Relaxed structures from a DFT study of BuPO3H2 adsorbed on bare Mo(110)

They can include metastable forms and reference structures, such as a clean host or a free molecule. Learned potentials proposed many of the starting structures, and made any amorphous part.

A slab (C4H11Mo88O3P), relaxed in r2SCAN+rVV10 with the first 44 atoms held:
107
Lattice="12.9631 0 0 -6.1003 11.8623 0 0 0 31" pbc="T T F"
Mo 6.482 0 5
Mo 9.15 0.539 5
Mo 11.819 1.078 5
Mo 1.525 1.618 5
Mo 4.194 2.157 5
Mo 6.863 2.696 5
Mo 9.532 3.235 5
Mo -0.762 3.774 5
Mo 1.906 4.314 5
Mo 4.575 4.853 5
Mo 7.244 5.392 5
Mo -3.05 5.931 5
Mo -0.381 6.47 5
Mo 2.288 7.01 5
Mo 4.957 7.549 5
Mo 7.625 8.088 5
Mo -2.669 8.627 5
Mo 0 9.166 5
Mo 2.669 9.706 5
Mo 5.338 10.245 5
Mo -4.957 10.784 5
Mo -2.288 11.323 5
Mo 0 0 7.223
Mo 2.669 0.539 7.223
Mo 5.338 1.078 7.223
Mo 8.007 1.618 7.223
Mo 10.676 2.157 7.223
Mo 0.381 2.696 7.223
Mo 3.05 3.235 7.223
Mo 5.719 3.774 7.223
Mo 8.388 4.314 7.223
Mo -1.906 4.853 7.223
Mo 0.763 5.392 7.223
Mo 3.431 5.931 7.223
Mo 6.1 6.47 7.223
Mo 8.769 7.01 7.223
Mo -1.525 7.549 7.223
Mo 1.144 8.088 7.223
Mo 3.813 8.627 7.223
Mo 6.482 9.166 7.223
Mo -3.813 9.706 7.223
Mo -1.144 10.245 7.223
Mo 1.525 10.784 7.223
Mo 4.194 11.323 7.223
Mo -0.384 6.464 9.449
Mo 7.63 8.094 9.45
Mo 6.483 0 9.458
Mo 9.15 0.538 9.463
Mo 11.817 1.077 9.465
Mo 1.525 1.619 9.464
Mo 4.194 2.156 9.46
Mo 6.858 2.695 9.461
Mo 9.528 3.236 9.466
Mo -0.763 3.771 9.458
Mo 1.914 4.312 9.455
Mo 4.571 4.846 9.464
Mo 7.242 5.393 9.467
Mo -3.049 5.932 9.464
Mo 2.297 7.008 9.473
Mo 4.951 7.543 9.472
Mo -2.669 8.629 9.459
Mo 0.001 9.168 9.46
Mo 2.675 9.715 9.461
Mo 5.335 10.243 9.459
Mo -4.955 10.789 9.456
Mo -2.287 11.326 9.462
Mo 2.667 0.539 11.596
Mo 5.335 1.075 11.599
Mo 8.013 1.607 11.602
Mo 10.678 2.151 11.6
Mo 0.383 2.706 11.597
Mo 3.051 3.259 11.606
Mo 5.721 3.764 11.59
Mo 8.398 4.287 11.593
Mo -1.906 4.846 11.601
Mo 0.755 5.403 11.596
Mo 6.15 6.457 11.564
Mo 8.788 7.016 11.599
Mo -1.531 7.538 11.606
Mo 1.082 8.104 11.554
Mo 3.874 8.638 11.646
Mo 6.503 9.181 11.583
Mo -3.807 9.711 11.598
Mo -1.142 10.259 11.598
Mo 1.528 10.784 11.606
Mo 4.188 11.296 11.613
Mo 6.861 11.861 11.601
Mo 3.361 5.914 11.662
O 3.726 7.266 13.421
H 1.209 6.816 14.029
H 6.071 6.852 14.114
H 2.946 9.648 14.189
H 8.481 6.421 14.563
P 3.098 7.576 14.78
O 1.66 6.982 14.906
O 3.091 9.122 15.017
C 6.398 6.596 15.137
H 8.023 8.031 15.123
H 6.263 5.514 15.237
C 7.865 6.962 15.289
H 5.592 8.407 15.994
H 3.938 5.81 16.054
C 4.037 6.897 16.124
C 5.514 7.325 16.144
H 8.235 6.713 16.286
H 3.519 7.207 17.036
H 5.897 7.128 17.149

A slab (C4H11Mo88O3P), relaxed in r2SCAN+rVV10 with the first 44 atoms held:
107
Lattice="12.9631 0 0 -6.1003 11.8623 0 0 0 31" pbc="T T F"
Mo 6.482 0 5
Mo 9.15 0.539 5
Mo 11.819 1.078 5
Mo 1.525 1.618 5
Mo 4.194 2.157 5
Mo 6.863 2.696 5
Mo 9.532 3.235 5
Mo -0.762 3.774 5
Mo 1.906 4.314 5
Mo 4.575 4.853 5
Mo 7.244 5.392 5
Mo -3.05 5.931 5
Mo -0.381 6.47 5
Mo 2.288 7.01 5
Mo 4.957 7.549 5
Mo 7.625 8.088 5
Mo -2.669 8.627 5
Mo 0 9.166 5
Mo 2.669 9.706 5
Mo 5.338 10.245 5
Mo -4.957 10.784 5
Mo -2.288 11.323 5
Mo 0 0 7.223
Mo 2.669 0.539 7.223
Mo 5.338 1.078 7.223
Mo 8.007 1.618 7.223
Mo 10.676 2.157 7.223
Mo 0.381 2.696 7.223
Mo 3.05 3.235 7.223
Mo 5.719 3.774 7.223
Mo 8.388 4.314 7.223
Mo -1.906 4.853 7.223
Mo 0.763 5.392 7.223
Mo 3.431 5.931 7.223
Mo 6.1 6.47 7.223
Mo 8.769 7.01 7.223
Mo -1.525 7.549 7.223
Mo 1.144 8.088 7.223
Mo 3.813 8.627 7.223
Mo 6.482 9.166 7.223
Mo -3.813 9.706 7.223
Mo -1.144 10.245 7.223
Mo 1.525 10.784 7.223
Mo 4.194 11.323 7.223
Mo -2.664 8.632 9.445
Mo 9.15 0.537 9.464
Mo 11.817 1.082 9.464
Mo 1.524 1.616 9.461
Mo 4.191 2.152 9.454
Mo 6.864 2.689 9.46
Mo 9.529 3.228 9.462
Mo -0.762 3.775 9.458
Mo 1.905 4.314 9.462
Mo 4.575 4.851 9.461
Mo 7.243 5.389 9.472
Mo 9.913 5.928 9.464
Mo -0.378 6.474 9.456
Mo 2.287 7.008 9.462
Mo 4.95 7.546 9.462
Mo 7.622 8.085 9.464
Mo 0.001 9.165 9.459
Mo 2.672 9.703 9.463
Mo 5.337 10.246 9.462
Mo -4.955 10.787 9.456
Mo -2.288 11.323 9.46
Mo 0.382 11.858 9.461
Mo 0.007 0.007 11.607
Mo 2.668 0.535 11.598
Mo 5.335 1.068 11.603
Mo 7.999 1.629 11.607
Mo 10.68 2.165 11.595
Mo 0.378 2.692 11.596
Mo 3.039 3.225 11.605
Mo 5.672 3.719 11.587
Mo 8.347 4.292 11.615
Mo -1.881 4.856 11.582
Mo 0.769 5.402 11.604
Mo 3.454 5.925 11.602
Mo 6.077 6.434 11.627
Mo 8.822 7.065 11.606
Mo -1.537 7.541 11.609
Mo 1.152 8.084 11.596
Mo 3.822 8.627 11.602
Mo 6.482 9.183 11.584
Mo -3.825 9.686 11.611
Mo -1.149 10.231 11.593
Mo 1.527 10.778 11.597
Mo 4.19 11.323 11.592
O 7.798 5.991 13.266
H -2.712 6.329 14.07
H 7.937 8.477 14.131
H 7.678 1.53 14.452
H 9.102 3.596 14.637
H 6.638 3.852 14.687
P 8.197 6.42 14.699
O 9.725 6.188 14.91
O 7.795 7.91 14.937
H 9.244 1.194 15.193
C 8.305 1.731 15.331
C 8.531 3.225 15.498
C 7.212 3.979 15.615
C 7.336 5.476 15.931
H 6.349 5.939 16.018
H 7.787 1.305 16.195
H 9.152 3.421 16.379
H 6.606 3.533 16.409
H 7.861 5.645 16.877

A slab (C4H11Mo88O3P), relaxed in r2SCAN+rVV10 with the first 44 atoms held:
107
Lattice="12.9631 0 0 -6.1003 11.8623 0 0 0 31" pbc="T T F"
Mo 6.482 0 5
Mo 9.15 0.539 5
Mo 11.819 1.078 5
Mo 1.525 1.618 5
Mo 4.194 2.157 5
Mo 6.863 2.696 5
Mo 9.532 3.235 5
Mo -0.762 3.774 5
Mo 1.906 4.314 5
Mo 4.575 4.853 5
Mo 7.244 5.392 5
Mo -3.05 5.931 5
Mo -0.381 6.47 5
Mo 2.288 7.01 5
Mo 4.957 7.549 5
Mo 7.625 8.088 5
Mo -2.669 8.627 5
Mo 0 9.166 5
Mo 2.669 9.706 5
Mo 5.338 10.245 5
Mo -4.957 10.784 5
Mo -2.288 11.323 5
Mo 0 0 7.223
Mo 2.669 0.539 7.223
Mo 5.338 1.078 7.223
Mo 8.007 1.618 7.223
Mo 10.676 2.157 7.223
Mo 0.381 2.696 7.223
Mo 3.05 3.235 7.223
Mo 5.719 3.774 7.223
Mo 8.388 4.314 7.223
Mo -1.906 4.853 7.223
Mo 0.763 5.392 7.223
Mo 3.431 5.931 7.223
Mo 6.1 6.47 7.223
Mo 8.769 7.01 7.223
Mo -1.525 7.549 7.223
Mo 1.144 8.088 7.223
Mo 3.813 8.627 7.223
Mo 6.482 9.166 7.223
Mo -3.813 9.706 7.223
Mo -1.144 10.245 7.223
Mo 1.525 10.784 7.223
Mo 4.194 11.323 7.223
Mo 7.631 8.094 9.444
Mo 9.148 0.542 9.463
Mo 11.818 1.076 9.462
Mo 1.522 1.613 9.454
Mo 4.193 2.15 9.457
Mo 6.861 2.688 9.462
Mo 9.531 3.235 9.459
Mo -0.765 3.776 9.462
Mo 1.904 4.312 9.46
Mo 4.574 4.85 9.47
Mo 7.244 5.389 9.466
Mo -3.048 5.935 9.457
Mo -0.383 6.47 9.462
Mo 2.28 7.008 9.46
Mo 4.953 7.546 9.464
Mo -2.668 8.626 9.46
Mo 0.002 9.165 9.463
Mo 2.669 9.706 9.461
Mo 5.339 10.248 9.456
Mo -4.957 10.784 9.462
Mo -2.287 11.318 9.461
Mo 0.381 11.86 9.464
Mo 2.668 0.53 11.608
Mo 5.329 1.093 11.6
Mo 8.006 1.627 11.601
Mo 10.671 2.153 11.595
Mo 0.369 2.685 11.607
Mo 2.999 3.176 11.584
Mo 5.674 3.747 11.617
Mo 8.413 4.317 11.581
Mo -1.901 4.861 11.606
Mo 0.786 5.386 11.601
Mo 3.404 5.894 11.625
Mo 6.159 6.533 11.603
Mo 8.756 7.001 11.615
Mo -1.516 7.546 11.594
Mo 1.153 8.087 11.602
Mo 3.812 8.646 11.581
Mo 6.468 9.146 11.615
Mo -3.818 9.692 11.592
Mo -1.143 10.242 11.601
Mo 1.52 10.787 11.593
Mo 4.2 11.331 11.608
Mo 6.862 11.858 11.597
O 5.112 5.461 13.22
H 7.52 5.663 14.182
H 5.211 7.882 14.187
H 4.856 3.086 14.481
P 5.438 5.806 14.694
H 4.07 0.722 14.822
O 6.941 5.501 14.975
O 5.072 7.295 14.978
H 3.428 5.028 15.511
H 2.711 2.672 15.621
C 4.76 3.299 15.555
C 4.468 4.792 15.767
C 3.957 0.936 15.89
H 5.724 3.047 16.004
C 3.655 2.41 16.113
H 3.155 0.302 16.27
H 4.886 0.641 16.385
H 4.628 5.105 16.802
H 3.519 2.615 17.18

A slab (C4H11Mo88O3P), relaxed in r2SCAN+rVV10 with the first 44 atoms held:
107
Lattice="12.9631 0 0 -6.1003 11.8623 0 0 0 31" pbc="T T F"
Mo 6.482 0 5
Mo 9.15 0.539 5
Mo 11.819 1.078 5
Mo 1.525 1.618 5
Mo 4.194 2.157 5
Mo 6.863 2.696 5
Mo 9.532 3.235 5
Mo -0.762 3.774 5
Mo 1.906 4.314 5
Mo 4.575 4.853 5
Mo 7.244 5.392 5
Mo -3.05 5.931 5
Mo -0.381 6.47 5
Mo 2.288 7.01 5
Mo 4.957 7.549 5
Mo 7.625 8.088 5
Mo -2.669 8.627 5
Mo 0 9.166 5
Mo 2.669 9.706 5
Mo 5.338 10.245 5
Mo -4.957 10.784 5
Mo -2.288 11.323 5
Mo 0 0 7.223
Mo 2.669 0.539 7.223
Mo 5.338 1.078 7.223
Mo 8.007 1.618 7.223
Mo 10.676 2.157 7.223
Mo 0.381 2.696 7.223
Mo 3.05 3.235 7.223
Mo 5.719 3.774 7.223
Mo 8.388 4.314 7.223
Mo -1.906 4.853 7.223
Mo 0.763 5.392 7.223
Mo 3.431 5.931 7.223
Mo 6.1 6.47 7.223
Mo 8.769 7.01 7.223
Mo -1.525 7.549 7.223
Mo 1.144 8.088 7.223
Mo 3.813 8.627 7.223
Mo 6.482 9.166 7.223
Mo -3.813 9.706 7.223
Mo -1.144 10.245 7.223
Mo 1.525 10.784 7.223
Mo 4.194 11.323 7.223
Mo 7.631 8.094 9.444
Mo 9.148 0.542 9.463
Mo 11.818 1.077 9.462
Mo 1.522 1.613 9.454
Mo 4.194 2.15 9.457
Mo 6.861 2.688 9.461
Mo 9.531 3.235 9.459
Mo -0.765 3.776 9.462
Mo 1.904 4.312 9.46
Mo 4.574 4.85 9.471
Mo 7.244 5.389 9.466
Mo -3.047 5.935 9.456
Mo -0.382 6.47 9.462
Mo 2.281 7.008 9.462
Mo 4.953 7.546 9.464
Mo -2.668 8.626 9.46
Mo 0.003 9.165 9.463
Mo 2.669 9.706 9.461
Mo 5.339 10.248 9.457
Mo -4.957 10.784 9.462
Mo -2.287 11.318 9.461
Mo 0.381 11.86 9.463
Mo 2.667 0.53 11.608
Mo 5.329 1.094 11.6
Mo 8.006 1.626 11.599
Mo 10.67 2.152 11.595
Mo 0.369 2.685 11.607
Mo 2.998 3.177 11.584
Mo 5.672 3.747 11.619
Mo 8.414 4.317 11.581
Mo -1.9 4.862 11.605
Mo 0.786 5.385 11.601
Mo 3.405 5.896 11.625
Mo 6.16 6.533 11.602
Mo 8.757 7.002 11.612
Mo -1.517 7.546 11.594
Mo 1.153 8.088 11.602
Mo 3.812 8.645 11.581
Mo 6.468 9.147 11.616
Mo -3.818 9.692 11.592
Mo -1.143 10.242 11.601
Mo 1.52 10.787 11.593
Mo 4.2 11.331 11.608
Mo 6.862 11.859 11.597
O 5.14 5.442 13.222
H 7.562 5.741 14.095
H 5.146 7.843 14.267
H 5.229 3.014 14.475
P 5.495 5.768 14.693
H 4.711 0.573 14.79
O 7.023 5.564 14.918
O 5.035 7.22 15.03
C 5.091 3.208 15.549
H 3.575 4.781 15.509
H 3.126 2.351 15.569
C 4.634 4.659 15.766
C 4.559 0.768 15.857
H 6.07 3.061 16.012
C 4.084 2.196 16.08
H 3.829 0.043 16.221
H 5.507 0.58 16.366
H 4.758 4.985 16.801
H 3.903 2.377 17.146

The free adsorbate (C4H11O3P), relaxed in r2SCAN+rVV10:
19
C4H11O3P
C 2.808 -0.199 -0.023
C 1.35 -0.616 -0.155
C 0.468 0.055 0.893
C -1.008 -0.344 0.808
P -1.874 0.307 -0.618
O -1.419 -0.049 -1.969
O -3.386 -0.135 -0.323
O -1.844 1.881 -0.324
H 2.919 0.88 -0.157
H 3.204 -0.451 0.964
H 3.432 -0.692 -0.769
H 1.263 -1.703 -0.048
H 0.977 -0.378 -1.154
H 0.835 -0.204 1.891
H 0.555 1.143 0.809
H -1.12 -1.431 0.773
H -1.563 0.005 1.684
H -3.802 -0.449 -1.134
H -1.794 2.379 -1.147

A slab (C4H11Mo88O3P), relaxed in rev-vdW-DF2 with the first 44 atoms held:
107
Lattice="12.98 0 0 -6.1082 11.8777 0 0 0 31.0403" pbc="T T F"
Mo 6.49 0 5.006
Mo 9.162 0.54 5.006
Mo 11.834 1.079 5.006
Mo 1.527 1.62 5.006
Mo 4.199 2.16 5.006
Mo 6.872 2.7 5.006
Mo 9.544 3.239 5.006
Mo -0.763 3.779 5.006
Mo 1.909 4.32 5.006
Mo 4.581 4.859 5.006
Mo 7.253 5.399 5.006
Mo -3.054 5.939 5.006
Mo -0.382 6.478 5.006
Mo 2.291 7.019 5.006
Mo 4.963 7.559 5.006
Mo 7.635 8.098 5.006
Mo -2.673 8.638 5.006
Mo 0 9.178 5.006
Mo 2.673 9.719 5.006
Mo 5.345 10.258 5.006
Mo -4.963 10.798 5.006
Mo -2.291 11.338 5.006
Mo 0 0 7.232
Mo 2.672 0.54 7.232
Mo 5.345 1.079 7.232
Mo 8.017 1.62 7.232
Mo 10.69 2.16 7.232
Mo 0.381 2.7 7.232
Mo 3.054 3.239 7.232
Mo 5.726 3.779 7.232
Mo 8.399 4.32 7.232
Mo -1.909 4.859 7.232
Mo 0.764 5.399 7.232
Mo 3.435 5.939 7.232
Mo 6.108 6.478 7.232
Mo 8.78 7.019 7.232
Mo -1.527 7.559 7.232
Mo 1.145 8.098 7.232
Mo 3.818 8.638 7.232
Mo 6.49 9.178 7.232
Mo -3.818 9.719 7.232
Mo -1.146 10.258 7.232
Mo 1.527 10.798 7.232
Mo 4.199 11.338 7.232
Mo 6.491 0.001 9.468
Mo 9.162 0.539 9.473
Mo 11.833 1.077 9.475
Mo 1.527 1.622 9.474
Mo 4.198 2.159 9.472
Mo 6.868 2.699 9.473
Mo 9.543 3.239 9.475
Mo -0.763 3.775 9.468
Mo 1.916 4.319 9.466
Mo 4.577 4.852 9.474
Mo 7.252 5.399 9.476
Mo -3.053 5.939 9.474
Mo -0.385 6.473 9.46
Mo 2.301 7.017 9.483
Mo 4.957 7.553 9.48
Mo 7.64 8.104 9.46
Mo -2.673 8.64 9.469
Mo 0 9.182 9.467
Mo 2.678 9.728 9.472
Mo 5.34 10.256 9.47
Mo -4.962 10.803 9.467
Mo -2.292 11.341 9.472
Mo 2.67 0.54 11.607
Mo 5.343 1.076 11.61
Mo 8.023 1.612 11.614
Mo 10.691 2.154 11.61
Mo 0.383 2.71 11.608
Mo 3.055 3.262 11.618
Mo 5.729 3.769 11.604
Mo 8.409 4.297 11.608
Mo -1.909 4.854 11.614
Mo 0.753 5.411 11.61
Mo 6.157 6.464 11.572
Mo 8.8 7.023 11.608
Mo -1.535 7.548 11.62
Mo 1.085 8.117 11.562
Mo 6.512 9.19 11.596
Mo -3.813 9.723 11.611
Mo -1.144 10.272 11.608
Mo 1.53 10.8 11.62
Mo 4.191 11.311 11.626
Mo 6.869 11.874 11.612
Mo 3.364 5.921 11.674
Mo 3.881 8.649 11.657
O 3.727 7.277 13.438
H 1.158 6.853 13.987
H 2.915 9.685 14.132
H 6.064 6.887 14.223
H 8.465 6.471 14.746
P 3.051 7.613 14.786
O 1.602 7.007 14.888
O 3.042 9.177 14.992
C 6.358 6.646 15.266
H 7.989 8.091 15.298
H 6.22 5.556 15.377
C 7.825 7.014 15.46
H 3.862 5.857 16.116
H 5.519 8.473 16.086
C 3.959 6.954 16.177
C 5.437 7.384 16.24
H 8.17 6.764 16.476
H 3.406 7.278 17.073
H 5.788 7.194 17.268

A slab (C4H11Mo88O3P), relaxed in vdW-DF2 with the first 44 atoms held:
107
Lattice="13.3105 0 0 -6.2638 12.1802 0 0 0 31.8308" pbc="T T F"
Mo 6.656 0 5.134
Mo 9.395 0.553 5.134
Mo 12.136 1.107 5.134
Mo 1.566 1.661 5.134
Mo 4.306 2.215 5.134
Mo 7.047 2.768 5.134
Mo 9.787 3.322 5.134
Mo -0.782 3.875 5.134
Mo 1.957 4.43 5.134
Mo 4.698 4.983 5.134
Mo 7.438 5.536 5.134
Mo -3.132 6.09 5.134
Mo -0.391 6.643 5.134
Mo 2.349 7.198 5.134
Mo 5.09 7.751 5.134
Mo 7.829 8.305 5.134
Mo -2.741 8.858 5.134
Mo 0 9.412 5.134
Mo 2.74 9.966 5.134
Mo 5.481 10.52 5.134
Mo -5.09 11.073 5.134
Mo -2.349 11.626 5.134
Mo 0 0 7.417
Mo 2.74 0.553 7.417
Mo 5.481 1.107 7.417
Mo 8.222 1.661 7.417
Mo 10.962 2.215 7.417
Mo 0.391 2.768 7.417
Mo 3.132 3.322 7.417
Mo 5.872 3.875 7.417
Mo 8.613 4.43 7.417
Mo -1.957 4.983 7.417
Mo 0.783 5.536 7.417
Mo 3.523 6.09 7.417
Mo 6.264 6.643 7.417
Mo 9.004 7.198 7.417
Mo -1.566 7.751 7.417
Mo 1.175 8.305 7.417
Mo 3.915 8.858 7.417
Mo 6.656 9.412 7.417
Mo -3.915 9.966 7.417
Mo -1.175 10.52 7.417
Mo 1.566 11.073 7.417
Mo 4.306 11.626 7.417
Mo 6.656 0 9.713
Mo 9.395 0.552 9.718
Mo 12.134 1.104 9.72
Mo 1.566 1.664 9.719
Mo 4.306 2.214 9.716
Mo 7.043 2.769 9.717
Mo 9.787 3.321 9.719
Mo -0.782 3.871 9.713
Mo 1.966 4.43 9.711
Mo 4.692 4.976 9.72
Mo 7.435 5.537 9.72
Mo -3.131 6.09 9.718
Mo -0.397 6.636 9.703
Mo 2.361 7.195 9.731
Mo 5.081 7.747 9.729
Mo 7.836 8.312 9.703
Mo -2.741 8.861 9.714
Mo 0.001 9.415 9.712
Mo 2.748 9.974 9.72
Mo 5.475 10.515 9.714
Mo -5.089 11.078 9.711
Mo -2.351 11.63 9.716
Mo 2.736 0.554 11.904
Mo 5.477 1.103 11.907
Mo 8.229 1.655 11.91
Mo 10.965 2.209 11.906
Mo 0.393 2.78 11.905
Mo 3.135 3.35 11.915
Mo 5.88 3.866 11.902
Mo 8.625 4.404 11.906
Mo -1.96 4.978 11.912
Mo 0.767 5.544 11.907
Mo 6.323 6.622 11.86
Mo 9.022 7.201 11.903
Mo -1.574 7.742 11.915
Mo 1.103 8.329 11.852
Mo 6.678 9.424 11.894
Mo -3.908 9.97 11.91
Mo -1.176 10.537 11.906
Mo 1.564 11.075 11.917
Mo 4.296 11.595 11.924
Mo 7.043 12.174 11.908
Mo 3.447 6.062 11.974
Mo 3.986 8.882 11.961
O 3.792 7.476 13.856
H 1.197 7.046 14.478
H 2.983 9.894 14.698
H 6.213 7.025 14.784
P 3.147 7.766 15.225
O 1.672 7.165 15.348
H 8.62 6.698 15.365
O 3.126 9.341 15.508
C 6.49 6.803 15.822
H 6.39 5.717 15.941
H 8.083 8.296 15.889
C 7.952 7.222 16.053
H 3.955 5.981 16.543
C 4.033 7.068 16.638
H 5.589 8.599 16.659
C 5.514 7.514 16.783
H 8.272 6.993 17.073
H 3.448 7.357 17.516
H 5.814 7.299 17.814
